Relaxed structures from a DFT study of one H2 molecule on free-standing graphene with a divacancy whose 4 rim atoms are replaced by N

They can include metastable forms, forms that only their symmetry keeps from distorting, and reference structures, such as a clean host or a free molecule. Many lattices were held, and may come from another functional. Learned potentials proposed many of the starting structures, and made any amorphous part.

A sheet (66 C, 2 H and 4 N atoms), relaxed in r2SCAN+rVV10:
72
Lattice="14.7365 0 0 -7.3683 12.7622 0 0 0 14" pbc="T T F"
N 1.87 0.428 5.559
N -0.564 1.834 5.558
C 1.87 1.752 5.588
C 0.582 2.495 5.588
C 4.29 0.382 5.686
C 6.758 0.36 5.728
C 11.751 1.73 5.731
C 4.308 1.794 5.681
C 6.776 1.777 5.725
C 9.252 1.758 5.746
C 10.512 2.445 5.733
C 3.082 2.501 5.662
C 5.548 2.492 5.708
C 8.017 2.472 5.736
C 12.992 2.479 5.656
C -1.814 3.906 5.685
C 0.624 3.92 5.661
C 3.081 3.915 5.691
C 5.542 3.902 5.72
C 8.006 3.892 5.736
C 10.477 3.88 5.723
C -0.601 4.628 5.68
C 1.85 4.626 5.69
C 4.308 4.614 5.716
C 6.776 4.602 5.736
C 9.241 4.592 5.735
C 11.687 4.607 5.715
C -3.068 6.032 5.728
C 1.842 6.038 5.717
C 4.301 6.031 5.736
C 9.223 6.014 5.746
C -0.616 6.051 5.708
C 3.072 6.74 5.736
C 10.441 6.739 5.743
C -1.85 6.757 5.725
C 0.608 6.751 5.72
C -1.867 8.179 5.737
C 0.597 8.169 5.737
C -3.104 8.892 5.747
C -0.633 8.88 5.737
C -3.139 10.326 5.734
C -0.643 10.299 5.736
C -4.378 11.042 5.732
C -1.879 11.013 5.724
C 0.597 10.994 5.747
C -1.854 12.425 5.716
C 0.615 12.412 5.743
C -4.35 12.491 5.657
C 9.227 0.347 5.753
C 11.723 0.28 5.803
C 6.765 6.02 5.752
C 5.531 6.733 5.755
C 7.989 6.721 5.762
C 5.523 8.145 5.777
C 7.974 8.144 5.786
C -4.314 8.165 5.753
C 3.065 8.157 5.755
C 1.831 8.869 5.753
C 4.292 8.856 5.778
C 6.749 8.851 5.802
C 9.187 8.865 5.78
C -5.619 10.293 5.804
C 1.825 10.279 5.763
C 4.291 10.27 5.802
C 3.065 10.978 5.786
C 3.084 12.389 5.78
C 6.791 10.276 5.867
N 7.937 10.938 5.894
C 5.503 11.02 5.867
N 5.504 12.343 5.893
H 0.099 0.203 7.733
H 0.232 0.401 8.442

A sheet (66 C, 2 H and 4 N atoms), relaxed in r2SCAN+rVV10:
72
Lattice="14.7365 0 0 -7.3683 12.7622 0 0 0 14" pbc="T T F"
H 13.694 0.179 7
C 9.219 0.349 7
C 11.685 0.317 7
N 1.898 0.42 7
C 4.295 0.369 7
C 6.752 0.355 7
C 11.728 1.738 7
N -0.581 1.803 7.001
C 1.845 1.788 7
C 4.3 1.784 7
C 6.762 1.771 7
C 9.236 1.766 7
C 0.592 2.489 7
C 3.063 2.496 6.999
C 5.53 2.483 6.999
C 8 2.476 7
C 10.482 2.457 7
C 12.976 2.468 7
C -1.82 3.899 7
C 0.623 3.906 7
C 3.07 3.912 7
C 5.532 3.901 7
C 7.994 3.892 7
C 10.458 3.879 7
C -0.605 4.62 7
C 1.847 4.618 7
C 4.302 4.61 7
C 6.76 4.602 7
C 9.225 4.593 7
C 11.681 4.602 7
C -3.067 6.024 7
C -0.615 6.038 7
C 1.84 6.035 7
C 4.299 6.025 7
C 6.755 6.017 7
C 9.215 6.018 7
C -1.847 6.744 7
C 0.613 6.745 7
C 3.069 6.737 7
C 5.528 6.727 7
C 7.983 6.724 7
C 10.436 6.738 7
C 5.521 8.145 7
C 7.973 8.143 7
C -4.313 8.161 7
C -1.857 8.169 7
C 0.608 8.16 7.001
C 3.066 8.152 7.001
C -3.09 8.883 7
C -0.625 8.871 7.001
C 1.837 8.861 7.001
C 4.298 8.85 7.001
C 6.745 8.856 7
C 9.188 8.863 7
C -5.608 10.294 7
C -3.114 10.305 7
C -0.632 10.286 7
C 1.838 10.279 7
C 4.305 10.267 7
C 6.777 10.274 7
C -4.36 11.024 7
C -1.868 10.996 7
C 0.606 10.992 7
C 3.068 10.979 7
C 5.523 10.974 7
N 7.949 10.959 6.999
N 5.471 12.343 6.999
C -4.316 12.445 7
C -1.85 12.413 7
C 0.616 12.407 7
C 3.074 12.393 7
H -6.326 12.583 7

A sheet (66 C, 2 H and 4 N atoms), relaxed in r2SCAN+rVV10:
72
Lattice="14.7365 0 0 -7.3683 12.7622 0 0 0 14" pbc="T T F"
N 1.867 0.422 5.567
C 1.868 1.744 5.589
N -0.565 1.826 5.568
C 0.58 2.488 5.589
C 3.08 2.493 5.645
C 12.99 2.47 5.644
C 0.622 3.912 5.645
C -4.353 12.483 5.643
C 9.224 0.338 5.718
C 4.287 0.374 5.665
C 6.755 0.351 5.697
C 9.249 1.749 5.712
C 11.749 1.721 5.704
C 4.305 1.785 5.66
C 6.774 1.768 5.694
C 10.51 2.436 5.703
C 5.545 2.484 5.68
C 8.014 2.463 5.703
C -1.817 3.898 5.664
C 3.079 3.907 5.666
C 5.54 3.893 5.688
C 8.004 3.883 5.701
C 10.474 3.871 5.693
C -0.604 4.619 5.66
C 1.847 4.618 5.666
C 4.305 4.606 5.685
C 6.773 4.593 5.7
C 9.238 4.583 5.701
C 11.684 4.598 5.687
C -3.071 6.024 5.695
C -0.619 6.042 5.68
C 1.839 6.029 5.685
C 4.298 6.022 5.699
C 6.763 6.011 5.711
C 9.22 6.005 5.708
C -1.853 6.749 5.693
C 0.604 6.743 5.688
C 3.069 6.732 5.699
C 5.528 6.724 5.713
C 7.986 6.711 5.72
C 10.438 6.73 5.706
C 3.062 8.148 5.714
C 5.52 8.135 5.731
C 7.971 8.134 5.74
C -4.317 8.156 5.715
C -1.871 8.17 5.702
C 0.594 8.161 5.701
C 4.288 8.846 5.732
C -3.107 8.883 5.711
C -0.637 8.871 5.702
C 1.827 8.86 5.713
C 9.184 8.856 5.737
C -3.142 10.318 5.703
C -0.647 10.29 5.702
C 1.822 10.27 5.723
C -4.381 11.033 5.703
C -1.882 11.005 5.694
C 0.593 10.986 5.711
C 3.062 10.969 5.742
C -1.857 12.416 5.688
C 0.612 12.403 5.709
C 3.081 12.38 5.739
C 11.72 0.27 5.762
C 6.745 8.841 5.753
C -5.623 10.283 5.76
C 4.287 10.261 5.754
C 6.787 10.266 5.81
N 7.932 10.928 5.836
C 5.5 11.009 5.811
N 5.501 12.332 5.837
H 0.072 0.153 7.697
H 0.166 0.247 8.433

A sheet (66 C, 2 H and 4 N atoms), relaxed in r2SCAN+rVV10:
72
Lattice="14.7365 0 0 -7.3683 12.7622 0 0 0 14" pbc="T T F"
N 1.866 0.418 5.557
C 1.866 1.741 5.584
N -0.568 1.823 5.556
C 0.578 2.485 5.583
C 6.754 0.349 5.72
C 9.224 0.336 5.745
C 4.286 0.372 5.679
C 9.248 1.748 5.739
C 11.748 1.719 5.724
C 4.304 1.783 5.673
C 6.773 1.766 5.717
C 10.509 2.434 5.727
C 3.079 2.49 5.654
C 5.544 2.482 5.7
C 8.013 2.462 5.728
C 12.989 2.468 5.651
C -1.817 3.895 5.679
C 0.621 3.909 5.654
C 3.078 3.905 5.682
C 5.539 3.891 5.712
C 8.003 3.881 5.728
C 10.473 3.869 5.716
C -0.605 4.617 5.673
C 1.846 4.615 5.682
C 4.304 4.603 5.708
C 6.772 4.591 5.728
C 9.237 4.582 5.728
C 11.683 4.596 5.708
C -3.071 6.022 5.72
C -0.619 6.04 5.7
C 1.838 6.027 5.708
C 4.297 6.02 5.728
C 6.762 6.009 5.744
C 9.219 6.004 5.739
C -1.853 6.746 5.717
C 0.604 6.74 5.711
C 3.068 6.729 5.727
C 5.527 6.723 5.747
C 10.437 6.728 5.735
C 3.062 8.146 5.747
C -4.317 8.154 5.746
C -1.871 8.168 5.728
C 0.594 8.158 5.728
C -3.107 8.881 5.739
C -0.637 8.869 5.728
C 1.827 8.859 5.744
C -3.143 10.316 5.727
C -0.647 10.288 5.728
C -4.382 11.031 5.725
C -1.882 11.002 5.716
C 0.593 10.984 5.739
C -1.858 12.414 5.708
C 0.612 12.401 5.735
C -4.353 12.481 5.651
C 11.719 0.269 5.795
C 7.985 6.71 5.755
C 5.519 8.134 5.769
C 7.97 8.133 5.778
C 4.288 8.845 5.769
C 6.745 8.84 5.794
C 9.183 8.855 5.772
C -5.623 10.282 5.796
C 1.822 10.268 5.754
C 4.287 10.259 5.794
C 3.061 10.967 5.778
C 3.08 12.378 5.772
C 6.787 10.265 5.858
N 7.933 10.927 5.884
C 5.5 11.009 5.858
N 5.5 12.332 5.884
H 0.096 0.183 7.722
H 0.189 0.352 8.444
